Relaxed structures from a DFT study of the reaction SiHCl3(g) → SiHCl2* + Cl* (dissociative adsorption; SiHCl2 goes to the C atom and Cl to the Si atom) at an atom of a step's edge and the lower terrace's nearest (bare Si and bare C) on otherwise H-covered 4H-SiC(000-1) with bilayer steps

They can include metastable forms and reference structures, such as a clean host or a free molecule. Learned potentials proposed many of the starting structures, and made any amorphous part.

A slab (C80Cl3H71Si81), relaxed in r2SCAN+rVV10 with the first 96 atoms held:
235
Lattice="12.2996 0 0 0 21.3035 0 0 0 25" pbc="T T F"
H 0 0 6
H 3.075 0 6
H 6.15 0 6
H 9.225 0 6
H 1.537 2.663 6
H 4.612 2.663 6
H 7.687 2.663 6
H 10.762 2.663 6
H 0 5.326 6
H 3.075 5.326 6
H 6.15 5.326 6
H 9.225 5.326 6
H 1.537 7.989 6
H 4.612 7.989 6
H 7.687 7.989 6
H 10.762 7.989 6
H 0 10.652 6
H 3.075 10.652 6
H 6.15 10.652 6
H 9.225 10.652 6
H 1.537 13.315 6
H 4.612 13.315 6
H 7.687 13.315 6
H 10.762 13.315 6
H 0 15.978 6
H 3.075 15.978 6
H 6.15 15.978 6
H 9.225 15.978 6
H 1.537 18.641 6
H 4.612 18.641 6
H 7.687 18.641 6
H 10.762 18.641 6
Si 0 0 7.49
Si 3.075 0 7.49
Si 6.15 0 7.49
Si 9.225 0 7.49
Si 1.537 2.663 7.49
Si 4.612 2.663 7.49
Si 7.687 2.663 7.49
Si 10.762 2.663 7.49
Si 0 5.326 7.49
Si 3.075 5.326 7.49
Si 6.15 5.326 7.49
Si 9.225 5.326 7.49
Si 1.537 7.989 7.49
Si 4.612 7.989 7.49
Si 7.687 7.989 7.49
Si 10.762 7.989 7.49
Si 0 10.652 7.49
Si 3.075 10.652 7.49
Si 6.15 10.652 7.49
Si 9.225 10.652 7.49
Si 1.537 13.315 7.49
Si 4.612 13.315 7.49
Si 7.687 13.315 7.49
Si 10.762 13.315 7.49
Si 0 15.978 7.49
Si 3.075 15.978 7.49
Si 6.15 15.978 7.49
Si 9.225 15.978 7.49
Si 1.537 18.641 7.49
Si 4.612 18.641 7.49
Si 7.687 18.641 7.49
Si 10.762 18.641 7.49
C 0 1.775 8.117
C 3.075 1.775 8.117
C 6.15 1.775 8.117
C 9.225 1.775 8.117
C 1.537 4.438 8.117
C 4.612 4.438 8.117
C 7.687 4.438 8.117
C 10.762 4.438 8.117
C 0 7.101 8.117
C 3.075 7.101 8.117
C 6.15 7.101 8.117
C 9.225 7.101 8.117
C 1.537 9.764 8.117
C 4.612 9.764 8.117
C 7.687 9.764 8.117
C 10.762 9.764 8.117
C 0 12.427 8.117
C 3.075 12.427 8.117
C 6.15 12.427 8.117
C 9.225 12.427 8.117
C 1.537 15.09 8.117
C 4.612 15.09 8.117
C 7.687 15.09 8.117
C 10.762 15.09 8.117
C 0 17.753 8.117
C 3.075 17.753 8.117
C 6.15 17.753 8.117
C 9.225 17.753 8.117
C 1.537 20.416 8.117
C 4.612 20.416 8.117
C 7.687 20.416 8.117
C 10.762 20.416 8.117
Si 0.001 1.779 10.004
Si 3.073 1.759 9.986
Si 6.154 1.766 9.986
Si 9.226 1.777 10.004
Si 1.531 4.436 9.996
Si 4.609 4.398 9.998
Si 7.695 4.428 9.982
Si 10.763 4.442 10.001
Si 3.058 7.093 10.031
Si 9.221 7.105 10
Si 12.286 7.114 9.987
Si 1.535 9.773 9.993
Si 4.617 9.761 10.005
Si 7.696 9.761 10.005
Si 10.767 9.773 9.997
Si 0.003 12.436 9.996
Si 3.079 12.43 9.998
Si 6.153 12.432 9.996
Si 9.23 12.435 9.994
Si 1.541 15.098 10.007
Si 4.615 15.097 10.007
Si 7.69 15.098 10.007
Si 10.765 15.101 10.006
Si 0.002 17.752 10.011
Si 3.077 17.752 10.012
Si 6.152 17.752 10.012
Si 9.226 17.753 10.011
Si 1.537 20.422 9.986
Si 4.614 20.423 9.986
Si 7.689 20.423 9.986
Si 10.763 20.425 9.985
Si 6.131 7.066 10.076
C 6.166 3.534 10.532
C 1.536 0.884 10.588
C 4.614 0.887 10.586
C 7.689 0.886 10.589
C 10.764 0.889 10.591
C 3.068 3.521 10.555
C 9.227 3.552 10.59
C 12.298 3.554 10.594
C 1.508 6.224 10.552
C 7.692 6.196 10.584
C 10.757 6.221 10.582
C 0.003 8.885 10.629
C 3.078 8.886 10.615
C 9.232 8.883 10.627
C 1.54 11.547 10.626
C 4.62 11.534 10.634
C 7.691 11.546 10.619
C 10.766 11.548 10.626
C 0.003 14.209 10.626
C 3.08 14.202 10.628
C 6.153 14.203 10.628
C 9.228 14.208 10.625
C 0 19.539 10.566
C 3.076 19.539 10.566
C 6.152 19.539 10.566
C 9.226 19.54 10.566
C 6.155 8.853 10.686
C 1.541 16.874 10.661
C 4.615 16.873 10.662
C 7.689 16.874 10.662
C 10.764 16.877 10.66
C 4.555 6.137 10.801
H 3.058 3.454 11.647
H 6.199 3.505 11.621
H 1.452 6.225 11.643
H 1.547 0.886 11.689
H 4.613 0.893 11.687
H 7.679 0.886 11.69
H 10.764 0.884 11.692
H 0.008 3.561 11.694
H 9.216 3.561 11.691
H 7.729 6.151 11.679
H 10.764 6.21 11.682
H 0 19.587 11.659
H 3.075 19.588 11.659
H 6.151 19.587 11.66
H 9.226 19.588 11.659
Si 0.01 8.913 12.512
Si 3.034 8.934 12.484
Si 9.265 8.923 12.506
Si 4.624 11.529 12.524
Si 1.535 11.571 12.515
Si 7.717 11.589 12.502
Si 10.778 11.566 12.516
Si 0.005 14.216 12.513
Si 3.086 14.197 12.516
Si 6.153 14.199 12.516
Si 9.238 14.219 12.513
Si 6.223 8.961 12.569
Si 1.546 16.869 12.562
Si 4.618 16.866 12.563
Si 7.69 16.869 12.563
Si 10.768 16.882 12.561
Si 4.274 5.739 12.676
H 2.781 7.56 12.949
H 9.329 7.538 13.039
H 0.022 7.522 13.058
C 4.62 9.714 13.14
C 1.53 9.817 13.111
C 7.749 9.845 13.108
C 10.788 9.799 13.115
C 3.089 12.419 13.116
C 6.159 12.422 13.114
C 0.007 12.454 13.113
C 9.247 12.457 13.109
C 1.549 15.077 13.113
C 4.619 15.076 13.115
C 7.692 15.078 13.113
C 10.771 15.096 13.111
C 0.01 17.633 13.308
C 3.082 17.627 13.31
C 6.154 17.627 13.31
C 9.227 17.633 13.308
H 0.022 18.724 13.303
H 3.086 18.717 13.301
H 6.151 18.717 13.301
H 9.217 18.723 13.303
Cl 2.419 4.985 13.389
Cl 5.444 4.246 13.571
H 4.386 6.805 13.636
Cl 6.695 7.228 13.69
H 4.587 9.741 14.238
H 1.546 9.792 14.21
H 7.756 9.842 14.206
H 10.778 9.784 14.213
H 3.079 12.425 14.217
H 6.173 12.426 14.214
H 0.007 12.45 14.213
H 9.234 12.45 14.21
H 1.545 15.063 14.214
H 4.619 15.061 14.216
H 7.695 15.063 14.214
H 10.769 15.077 14.212
H 0.006 17.328 14.364
H 3.081 17.324 14.366
H 6.153 17.325 14.366
H 9.23 17.329 14.364

A slab (C80Cl3H71Si81), relaxed in r2SCAN+rVV10 with the first 96 atoms held:
235
Lattice="12.2996 0 0 0 21.3035 0 0 0 25" pbc="T T F"
H 0 0 6
H 3.075 0 6
H 6.15 0 6
H 9.225 0 6
H 1.537 2.663 6
H 4.612 2.663 6
H 7.687 2.663 6
H 10.762 2.663 6
H 0 5.326 6
H 3.075 5.326 6
H 6.15 5.326 6
H 9.225 5.326 6
H 1.537 7.989 6
H 4.612 7.989 6
H 7.687 7.989 6
H 10.762 7.989 6
H 0 10.652 6
H 3.075 10.652 6
H 6.15 10.652 6
H 9.225 10.652 6
H 1.537 13.315 6
H 4.612 13.315 6
H 7.687 13.315 6
H 10.762 13.315 6
H 0 15.978 6
H 3.075 15.978 6
H 6.15 15.978 6
H 9.225 15.978 6
H 1.537 18.641 6
H 4.612 18.641 6
H 7.687 18.641 6
H 10.762 18.641 6
Si 0 0 7.49
Si 3.075 0 7.49
Si 6.15 0 7.49
Si 9.225 0 7.49
Si 1.537 2.663 7.49
Si 4.612 2.663 7.49
Si 7.687 2.663 7.49
Si 10.762 2.663 7.49
Si 0 5.326 7.49
Si 3.075 5.326 7.49
Si 6.15 5.326 7.49
Si 9.225 5.326 7.49
Si 1.537 7.989 7.49
Si 4.612 7.989 7.49
Si 7.687 7.989 7.49
Si 10.762 7.989 7.49
Si 0 10.652 7.49
Si 3.075 10.652 7.49
Si 6.15 10.652 7.49
Si 9.225 10.652 7.49
Si 1.537 13.315 7.49
Si 4.612 13.315 7.49
Si 7.687 13.315 7.49
Si 10.762 13.315 7.49
Si 0 15.978 7.49
Si 3.075 15.978 7.49
Si 6.15 15.978 7.49
Si 9.225 15.978 7.49
Si 1.537 18.641 7.49
Si 4.612 18.641 7.49
Si 7.687 18.641 7.49
Si 10.762 18.641 7.49
C 0 1.775 8.117
C 3.075 1.775 8.117
C 6.15 1.775 8.117
C 9.225 1.775 8.117
C 1.537 4.438 8.117
C 4.612 4.438 8.117
C 7.687 4.438 8.117
C 10.762 4.438 8.117
C 0 7.101 8.117
C 3.075 7.101 8.117
C 6.15 7.101 8.117
C 9.225 7.101 8.117
C 1.537 9.764 8.117
C 4.612 9.764 8.117
C 7.687 9.764 8.117
C 10.762 9.764 8.117
C 0 12.427 8.117
C 3.075 12.427 8.117
C 6.15 12.427 8.117
C 9.225 12.427 8.117
C 1.537 15.09 8.117
C 4.612 15.09 8.117
C 7.687 15.09 8.117
C 10.762 15.09 8.117
C 0 17.753 8.117
C 3.075 17.753 8.117
C 6.15 17.753 8.117
C 9.225 17.753 8.117
C 1.537 20.416 8.117
C 4.612 20.416 8.117
C 7.687 20.416 8.117
C 10.762 20.416 8.117
Si 0.002 1.782 10.002
Si 3.079 1.792 10.001
Si 6.146 1.791 10.001
Si 9.223 1.782 10.003
Si 1.546 4.442 10
Si 7.68 4.439 10
Si 10.764 4.438 9.998
Si 4.613 4.503 10.04
Si 6.092 7.04 10.013
Si 0.012 7.092 9.998
Si 3.132 7.057 10.028
Si 9.222 7.091 9.992
Si 1.537 9.751 9.995
Si 4.581 9.756 9.985
Si 7.707 9.757 9.983
Si 10.768 9.756 9.996
Si 0 12.421 9.996
Si 3.066 12.424 9.995
Si 6.147 12.423 9.992
Si 9.23 12.423 9.995
Si 1.535 15.091 10.007
Si 4.611 15.09 10.006
Si 7.687 15.09 10.006
Si 10.762 15.09 10.007
Si -0.001 17.75 10.014
Si 9.224 17.75 10.014
Si 3.074 17.75 10.014
Si 6.149 17.75 10.013
Si 1.538 20.428 9.986
Si 4.612 20.429 9.986
Si 7.686 20.427 9.986
Si 10.762 20.426 9.986
C 1.54 0.891 10.59
C 4.612 0.89 10.59
C 7.685 0.891 10.59
C 10.762 0.889 10.59
C 0.001 3.556 10.591
C 3.077 3.557 10.59
C 6.149 3.557 10.593
C 9.225 3.557 10.592
C 1.544 6.216 10.585
C 4.62 6.224 10.629
C 7.685 6.223 10.575
C 10.763 6.217 10.582
C -0.001 8.871 10.632
C 3.07 8.87 10.632
C 6.147 8.884 10.619
C 9.226 8.871 10.631
C 1.535 11.53 10.629
C 4.608 11.533 10.626
C 7.688 11.529 10.629
C 10.761 11.53 10.63
C 3.073 14.193 10.629
C 6.149 14.191 10.628
C 9.224 14.191 10.63
C 12.298 14.192 10.629
C 0 19.537 10.568
C 3.075 19.537 10.568
C 6.149 19.536 10.568
C 9.224 19.536 10.568
C 1.537 16.865 10.664
C 4.612 16.864 10.664
C 7.686 16.863 10.664
C 10.761 16.864 10.665
H 1.54 0.887 11.691
H 4.613 0.89 11.691
H 7.684 0.888 11.692
H 10.762 0.884 11.692
H 0.002 3.559 11.692
H 3.066 3.56 11.69
H 6.157 3.551 11.694
H 9.224 3.558 11.693
H 1.548 6.183 11.685
H 7.706 6.196 11.673
H 10.763 6.194 11.681
H 0 19.586 11.662
H 3.075 19.587 11.662
H 6.149 19.587 11.662
H 9.224 19.586 11.662
Si 6.132 9.088 12.401
Si 3.053 8.848 12.497
Si 9.242 8.844 12.502
Si 0 8.859 12.508
Si 1.529 11.509 12.515
Si 4.599 11.538 12.504
Si 7.689 11.528 12.507
Si 10.765 11.507 12.517
Si 3.071 14.173 12.514
Si 6.148 14.174 12.513
Si 9.222 14.169 12.515
Si 12.297 14.168 12.515
Si 1.536 16.839 12.563
Si 4.611 16.839 12.563
Si 7.686 16.838 12.563
Si 10.759 16.836 12.563
H 5.73 7.088 12.876
H 9.237 7.451 13.038
H 12.298 7.463 13.044
H 3.067 7.474 13.07
C 1.534 9.735 13.122
C 4.599 9.721 13.133
C 7.681 9.691 13.137
C 10.758 9.729 13.123
C 3.066 12.391 13.121
C 6.146 12.386 13.116
C 9.223 12.382 13.122
C 12.296 12.392 13.118
C 1.534 15.043 13.117
C 4.61 15.041 13.116
C 7.685 15.041 13.117
C 10.759 15.039 13.117
C 3.073 17.591 13.315
C 6.148 17.591 13.315
C 9.223 17.591 13.316
C 12.297 17.589 13.316
H 3.074 18.682 13.302
H 6.149 18.681 13.302
H 9.222 18.681 13.301
H 12.295 18.68 13.302
Cl 4.073 4.913 14.048
Si 5.66 6.158 14.05
Cl 7.364 5.051 14.105
H 1.535 9.731 14.221
H 7.639 9.727 14.233
H 10.761 9.728 14.222
H 4.644 9.751 14.227
H 3.071 12.398 14.221
H 6.144 12.399 14.216
H 9.222 12.392 14.222
H 12.297 12.399 14.219
H 1.535 15.033 14.218
H 4.611 15.033 14.217
H 7.685 15.032 14.217
H 10.76 15.031 14.218
H 3.073 17.291 14.372
H 6.148 17.291 14.372
H 9.223 17.291 14.372
H 12.298 17.289 14.372
Cl 5.582 7.308 15.742

A slab (C80Cl3H71Si81), relaxed in r2SCAN+rVV10 with the first 96 atoms held:
235
Lattice="12.2996 0 0 0 21.3035 0 0 0 25" pbc="T T F"
H 0 0 6
H 3.075 0 6
H 6.15 0 6
H 9.225 0 6
H 1.537 2.663 6
H 4.612 2.663 6
H 7.687 2.663 6
H 10.762 2.663 6
H 0 5.326 6
H 3.075 5.326 6
H 6.15 5.326 6
H 9.225 5.326 6
H 1.537 7.989 6
H 4.612 7.989 6
H 7.687 7.989 6
H 10.762 7.989 6
H 0 10.652 6
H 3.075 10.652 6
H 6.15 10.652 6
H 9.225 10.652 6
H 1.537 13.315 6
H 4.612 13.315 6
H 7.687 13.315 6
H 10.762 13.315 6
H 0 15.978 6
H 3.075 15.978 6
H 6.15 15.978 6
H 9.225 15.978 6
H 1.537 18.641 6
H 4.612 18.641 6
H 7.687 18.641 6
H 10.762 18.641 6
Si 0 0 7.49
Si 3.075 0 7.49
Si 6.15 0 7.49
Si 9.225 0 7.49
Si 1.537 2.663 7.49
Si 4.612 2.663 7.49
Si 7.687 2.663 7.49
Si 10.762 2.663 7.49
Si 0 5.326 7.49
Si 3.075 5.326 7.49
Si 6.15 5.326 7.49
Si 9.225 5.326 7.49
Si 1.537 7.989 7.49
Si 4.612 7.989 7.49
Si 7.687 7.989 7.49
Si 10.762 7.989 7.49
Si 0 10.652 7.49
Si 3.075 10.652 7.49
Si 6.15 10.652 7.49
Si 9.225 10.652 7.49
Si 1.537 13.315 7.49
Si 4.612 13.315 7.49
Si 7.687 13.315 7.49
Si 10.762 13.315 7.49
Si 0 15.978 7.49
Si 3.075 15.978 7.49
Si 6.15 15.978 7.49
Si 9.225 15.978 7.49
Si 1.537 18.641 7.49
Si 4.612 18.641 7.49
Si 7.687 18.641 7.49
Si 10.762 18.641 7.49
C 0 1.775 8.117
C 3.075 1.775 8.117
C 6.15 1.775 8.117
C 9.225 1.775 8.117
C 1.537 4.438 8.117
C 4.612 4.438 8.117
C 7.687 4.438 8.117
C 10.762 4.438 8.117
C 0 7.101 8.117
C 3.075 7.101 8.117
C 6.15 7.101 8.117
C 9.225 7.101 8.117
C 1.537 9.764 8.117
C 4.612 9.764 8.117
C 7.687 9.764 8.117
C 10.762 9.764 8.117
C 0 12.427 8.117
C 3.075 12.427 8.117
C 6.15 12.427 8.117
C 9.225 12.427 8.117
C 1.537 15.09 8.117
C 4.612 15.09 8.117
C 7.687 15.09 8.117
C 10.762 15.09 8.117
C 0 17.753 8.117
C 3.075 17.753 8.117
C 6.15 17.753 8.117
C 9.225 17.753 8.117
C 1.537 20.416 8.117
C 4.612 20.416 8.117
C 7.687 20.416 8.117
C 10.762 20.416 8.117
Si 0 1.779 10.003
Si 3.075 1.779 10.003
Si 6.149 1.781 10.004
Si 9.224 1.779 10.003
Si 1.539 4.44 10
Si 4.611 4.437 9.997
Si 7.688 4.436 9.997
Si 10.762 4.439 10
Si 0.001 7.102 10.001
Si 3.072 7.101 9.996
Si 6.151 7.088 10.001
Si 9.228 7.1 9.997
Si 1.535 9.763 9.998
Si 4.605 9.759 10.002
Si 7.694 9.759 10.003
Si 10.764 9.762 9.999
Si 0 12.424 9.999
Si 3.073 12.424 9.998
Si 6.15 12.425 9.997
Si 9.226 12.424 9.998
Si 1.537 15.091 10.008
Si 4.612 15.091 10.008
Si 7.687 15.091 10.008
Si 10.762 15.091 10.008
Si 0 17.748 10.014
Si 3.075 17.748 10.014
Si 6.15 17.748 10.014
Si 9.225 17.748 10.014
Si 1.537 20.423 9.986
Si 4.612 20.424 9.987
Si 7.687 20.424 9.987
Si 10.762 20.423 9.986
C 1.537 0.889 10.591
C 4.612 0.889 10.591
C 7.687 0.89 10.591
C 10.762 0.889 10.591
C 0 3.555 10.592
C 3.074 3.554 10.59
C 6.149 3.557 10.592
C 9.225 3.554 10.592
C 1.538 6.216 10.584
C 4.607 6.215 10.569
C 7.694 6.212 10.573
C 10.763 6.216 10.583
C 0 8.875 10.632
C 3.072 8.875 10.629
C 9.227 8.873 10.631
C 1.537 11.534 10.631
C 4.613 11.533 10.629
C 7.686 11.533 10.629
C 10.762 11.534 10.63
C 0 14.196 10.629
C 3.075 14.195 10.628
C 6.15 14.195 10.628
C 9.224 14.195 10.628
C 0 19.537 10.567
C 3.075 19.537 10.567
C 6.15 19.537 10.567
C 9.224 19.537 10.567
C 6.149 8.861 10.66
C 1.537 16.867 10.663
C 4.612 16.867 10.663
C 7.687 16.867 10.663
C 10.762 16.867 10.663
H 1.538 0.884 11.692
H 4.613 0.888 11.693
H 7.684 0.889 11.693
H 10.762 0.884 11.692
H 0.002 3.559 11.693
H 3.078 3.562 11.691
H 6.148 3.561 11.694
H 9.22 3.558 11.693
H 1.544 6.196 11.684
H 4.588 6.188 11.666
H 7.706 6.184 11.669
H 10.761 6.199 11.682
H 0 19.585 11.661
H 3.075 19.585 11.661
H 6.15 19.586 11.661
H 9.225 19.585 11.661
Si -0.001 8.869 12.513
Si 3.065 8.873 12.506
Si 6.145 8.944 12.522
Si 9.235 8.867 12.51
Si 1.535 11.52 12.521
Si 4.608 11.532 12.517
Si 7.691 11.531 12.516
Si 10.764 11.52 12.52
Si 0 14.177 12.517
Si 3.074 14.179 12.517
Si 6.15 14.179 12.516
Si 9.225 14.179 12.517
Si 1.537 16.847 12.565
Si 4.612 16.846 12.565
Si 7.687 16.847 12.565
Si 10.762 16.846 12.565
H 3.071 7.471 13.025
H 9.24 7.47 13.034
H 12.297 7.468 13.036
C 1.536 9.74 13.122
C 4.603 9.745 13.127
C 7.694 9.742 13.125
C 10.763 9.742 13.121
C 0 12.402 13.117
C 3.072 12.402 13.118
C 6.15 12.401 13.116
C 9.227 12.401 13.117
C 1.537 15.053 13.115
C 4.612 15.052 13.115
C 7.687 15.052 13.115
C 10.762 15.053 13.115
C 0 17.603 13.313
C 3.075 17.603 13.313
C 6.15 17.602 13.313
C 9.225 17.602 13.313
H 0 18.693 13.303
H 3.076 18.693 13.303
H 6.149 18.693 13.304
H 9.224 18.693 13.303
Cl 6.207 7.046 13.586
H 1.54 9.734 14.221
H 4.601 9.747 14.226
H 10.763 9.739 14.22
H 7.693 9.751 14.224
H 0 12.409 14.218
H 3.075 12.408 14.218
H 6.15 12.409 14.216
H 9.224 12.408 14.218
H 1.537 15.041 14.216
H 4.612 15.041 14.216
H 7.687 15.041 14.216
H 10.762 15.041 14.216
Si 4.194 5.332 14.27
H 0 17.302 14.369
H 3.075 17.301 14.369
H 6.15 17.301 14.37
H 9.225 17.301 14.37
Cl 5.671 3.937 14.876
Cl 3.834 6.351 16.079

A slab (C80Cl3H71Si81), relaxed in r2SCAN+rVV10 with the first 96 atoms held:
235
Lattice="12.2996 0 0 0 21.3035 0 0 0 25" pbc="T T F"
H 0 0 6
H 3.075 0 6
H 6.15 0 6
H 9.225 0 6
H 1.537 2.663 6
H 4.612 2.663 6
H 7.687 2.663 6
H 10.762 2.663 6
H 0 5.326 6
H 3.075 5.326 6
H 6.15 5.326 6
H 9.225 5.326 6
H 1.537 7.989 6
H 4.612 7.989 6
H 7.687 7.989 6
H 10.762 7.989 6
H 0 10.652 6
H 3.075 10.652 6
H 6.15 10.652 6
H 9.225 10.652 6
H 1.537 13.315 6
H 4.612 13.315 6
H 7.687 13.315 6
H 10.762 13.315 6
H 0 15.978 6
H 3.075 15.978 6
H 6.15 15.978 6
H 9.225 15.978 6
H 1.537 18.641 6
H 4.612 18.641 6
H 7.687 18.641 6
H 10.762 18.641 6
Si 0 0 7.49
Si 3.075 0 7.49
Si 6.15 0 7.49
Si 9.225 0 7.49
Si 1.537 2.663 7.49
Si 4.612 2.663 7.49
Si 7.687 2.663 7.49
Si 10.762 2.663 7.49
Si 0 5.326 7.49
Si 3.075 5.326 7.49
Si 6.15 5.326 7.49
Si 9.225 5.326 7.49
Si 1.537 7.989 7.49
Si 4.612 7.989 7.49
Si 7.687 7.989 7.49
Si 10.762 7.989 7.49
Si 0 10.652 7.49
Si 3.075 10.652 7.49
Si 6.15 10.652 7.49
Si 9.225 10.652 7.49
Si 1.537 13.315 7.49
Si 4.612 13.315 7.49
Si 7.687 13.315 7.49
Si 10.762 13.315 7.49
Si 0 15.978 7.49
Si 3.075 15.978 7.49
Si 6.15 15.978 7.49
Si 9.225 15.978 7.49
Si 1.537 18.641 7.49
Si 4.612 18.641 7.49
Si 7.687 18.641 7.49
Si 10.762 18.641 7.49
C 0 1.775 8.117
C 3.075 1.775 8.117
C 6.15 1.775 8.117
C 9.225 1.775 8.117
C 1.537 4.438 8.117
C 4.612 4.438 8.117
C 7.687 4.438 8.117
C 10.762 4.438 8.117
C 0 7.101 8.117
C 3.075 7.101 8.117
C 6.15 7.101 8.117
C 9.225 7.101 8.117
C 1.537 9.764 8.117
C 4.612 9.764 8.117
C 7.687 9.764 8.117
C 10.762 9.764 8.117
C 0 12.427 8.117
C 3.075 12.427 8.117
C 6.15 12.427 8.117
C 9.225 12.427 8.117
C 1.537 15.09 8.117
C 4.612 15.09 8.117
C 7.687 15.09 8.117
C 10.762 15.09 8.117
C 0 17.753 8.117
C 3.075 17.753 8.117
C 6.15 17.753 8.117
C 9.225 17.753 8.117
C 1.537 20.416 8.117
C 4.612 20.416 8.117
C 7.687 20.416 8.117
C 10.762 20.416 8.117
Si 0.002 1.782 10.003
Si 3.079 1.791 10.002
Si 6.146 1.791 10.003
Si 9.223 1.782 10.003
Si 1.544 4.443 10.001
Si 7.681 4.441 10
Si 10.764 4.438 9.999
Si 4.615 4.501 10.033
Si 0.01 7.093 9.998
Si 3.123 7.068 10.026
Si 6.102 7.056 10.018
Si 9.222 7.091 9.995
Si 1.535 9.752 9.995
Si 4.581 9.759 9.979
Si 7.709 9.761 9.979
Si 10.768 9.755 9.996
Si -0.001 12.42 9.997
Si 3.066 12.423 9.996
Si 6.147 12.421 9.993
Si 9.23 12.423 9.996
Si 1.535 15.089 10.007
Si 4.61 15.089 10.007
Si 7.687 15.088 10.007
Si 10.762 15.089 10.008
Si -0.001 17.749 10.015
Si 3.074 17.749 10.015
Si 6.149 17.749 10.014
Si 9.224 17.749 10.015
Si 1.539 20.428 9.986
Si 4.612 20.429 9.987
Si 7.686 20.427 9.987
Si 10.762 20.426 9.987
C 1.54 0.891 10.59
C 4.613 0.891 10.592
C 7.685 0.891 10.591
C 10.762 0.89 10.591
C 0.001 3.556 10.592
C 3.078 3.561 10.593
C 6.149 3.561 10.594
C 9.224 3.557 10.591
C 1.543 6.217 10.585
C 4.619 6.237 10.616
C 7.684 6.224 10.583
C 10.764 6.217 10.581
C 3.069 8.873 10.629
C 6.151 8.895 10.598
C 9.226 8.871 10.629
C 12.298 8.87 10.631
C 1.534 11.529 10.63
C 4.608 11.53 10.628
C 7.688 11.529 10.629
C 10.761 11.528 10.63
C 3.073 14.191 10.63
C 6.148 14.188 10.629
C 9.223 14.19 10.63
C 12.298 14.191 10.629
C 0 19.537 10.569
C 3.075 19.536 10.568
C 6.149 19.536 10.569
C 9.224 19.536 10.568
C 1.536 16.863 10.665
C 4.611 16.862 10.665
C 7.686 16.862 10.665
C 10.761 16.863 10.665
H 1.539 0.887 11.691
H 4.612 0.893 11.694
H 7.684 0.888 11.692
H 10.762 0.885 11.692
H 3.055 3.548 11.694
H 0.004 3.559 11.693
H 6.159 3.558 11.695
H 9.224 3.558 11.693
H 1.539 6.183 11.685
H 7.678 6.197 11.685
H 10.766 6.192 11.681
H 0 19.586 11.663
H 3.075 19.587 11.662
H 6.15 19.587 11.662
H 9.224 19.586 11.662
Si 6.123 9.071 12.381
Si 3.046 8.831 12.494
Si 9.241 8.835 12.5
Si 12.297 8.853 12.508
Si 1.527 11.501 12.517
Si 4.597 11.523 12.507
Si 7.685 11.517 12.506
Si 10.763 11.501 12.517
Si 3.071 14.166 12.515
Si 6.146 14.165 12.514
Si 9.22 14.162 12.516
Si 12.296 14.163 12.516
Si 1.535 16.833 12.564
Si 4.61 16.833 12.564
Si 7.684 16.832 12.564
Si 10.758 16.831 12.565
H 4.351 5.427 12.75
H 3.029 7.446 13.036
H 9.245 7.441 13.033
H 12.294 7.456 13.038
C 1.532 9.727 13.12
C 4.595 9.69 13.135
C 7.672 9.671 13.129
C 10.755 9.723 13.122
C 3.066 12.38 13.123
C 6.143 12.374 13.117
C 9.22 12.373 13.123
C 12.294 12.387 13.118
C 1.534 15.036 13.117
C 4.61 15.034 13.117
C 7.683 15.033 13.117
C 10.757 15.033 13.117
C 3.073 17.585 13.317
C 6.147 17.584 13.317
C 9.221 17.584 13.317
C 12.296 17.583 13.317
H 3.074 18.675 13.304
H 6.147 18.675 13.305
H 9.22 18.674 13.304
H 12.294 18.673 13.304
Si 4.139 5.029 14.162
H 1.535 9.719 14.22
H 4.647 9.714 14.229
H 7.625 9.704 14.224
H 10.759 9.722 14.221
H 3.068 12.39 14.223
H 6.144 12.391 14.217
H 9.219 12.385 14.223
H 12.296 12.395 14.219
H 1.534 15.028 14.218
H 4.61 15.027 14.217
H 7.683 15.026 14.218
H 10.759 15.026 14.218
H 3.073 17.284 14.373
H 6.147 17.283 14.373
H 9.221 17.284 14.373
H 12.297 17.283 14.374
Cl 5.01 3.216 14.569
Cl 2.153 4.888 14.635
Cl 5.012 6.429 15.39
